Relaxed structures: Fm-3m Li2Te(110) on F-43m ScAuSn(110)

1 cell of Li2Te(110) on 1 of ScAuSn(110), with [1-10] along [1-10]; the film is strained by −0.5% and −0.5% in the plane and +0.4% along its normal. The learned potential PET-MAD placed the film on the substrate, for up to three pairs of terminations. DFT then relaxed up to 6 Å on each side of the interface, with the rest of the substrate held and the rest of the film rigid, and the same atoms of each slab alone.

The interface (10 Au, 16 Li, 10 Sc, 10 Sn and 8 Te atoms), relaxed in r2SCAN+rVV10:
54
Lattice="4.5607 0 0 0 6.4499 0 0 0 53.76" pbc="T T F"
Sn 2.275 0.13 7.273
Sc 2.279 3.28 7.604
Au 4.56 4.958 7.553
Sc 0.002 0.005 9.769
Au 2.281 1.576 9.796
Sn 4.559 3.204 9.78
Sn 2.28 0 12.067
Sc 2.28 3.225 12.067
Au 0 4.837 12.067
Sc 0 0 14.348
Au 2.28 1.613 14.348
Sn 0 3.225 14.348
Sn 2.28 0 16.628
Sc 2.28 3.225 16.628
Au 0 4.837 16.628
Sc 0 0 18.909
Au 2.28 1.613 18.909
Sn 0 3.225 18.909
Sn 2.28 0 21.189
Sc 2.28 3.225 21.189
Au 0 4.837 21.189
Sc 0 0 23.469
Au 2.28 1.613 23.469
Sn 0 3.225 23.469
Au 4.56 4.845 25.723
Sn 2.277 6.434 25.74
Sc 2.28 3.221 25.762
Au 2.252 1.692 27.937
Sc 4.542 6.448 27.962
Sn 4.537 3.355 28.115
Te 2.453 0.026 30.386
Li 0.231 1.831 30.454
Li 0.18 4.776 30.531
Li 2.475 1.632 32.716
Te 0.19 3.265 32.803
Li 2.466 4.873 32.768
Te 2.471 0.044 35.064
Li 0.191 1.657 35.064
Li 0.191 4.882 35.064
Li 2.471 1.657 37.365
Te 0.191 3.269 37.365
Li 2.471 4.882 37.365
Te 2.471 0.044 39.666
Li 0.191 1.657 39.666
Li 0.191 4.882 39.666
Li 2.471 1.657 41.967
Te 0.191 3.269 41.967
Li 2.471 4.882 41.967
Te 2.474 0.044 44.277
Li 0.189 1.687 44.266
Li 0.194 4.851 44.267
Li 2.479 1.833 46.38
Li 2.478 4.704 46.378
Te 0.199 3.269 46.556

The strained slab of Fm-3m Li2Te(110) alone (16 Li and 8 Te atoms), relaxed in r2SCAN+rVV10:
24
Lattice="4.5607 0 0 0 6.4499 0 0 0 30.24" pbc="T T F"
Te 2.478 0.03 7.081
Li 0.196 1.467 7.26
Li 0.199 5.048 7.265
Li 2.471 1.609 9.366
Te 0.192 3.255 9.357
Li 2.47 4.895 9.369
Te 2.469 0.031 11.667
Li 0.189 1.643 11.667
Li 0.189 4.868 11.667
Li 2.469 1.643 13.968
Te 0.189 3.256 13.968
Li 2.469 4.868 13.968
Te 2.469 0.031 16.269
Li 0.189 1.643 16.269
Li 0.189 4.868 16.269
Li 2.469 1.643 18.57
Te 0.189 3.256 18.57
Li 2.469 4.868 18.57
Te 2.472 0.03 20.881
Li 0.188 1.673 20.87
Li 0.192 4.837 20.87
Li 2.477 1.819 22.983
Li 2.476 4.69 22.982
Te 0.197 3.255 23.159
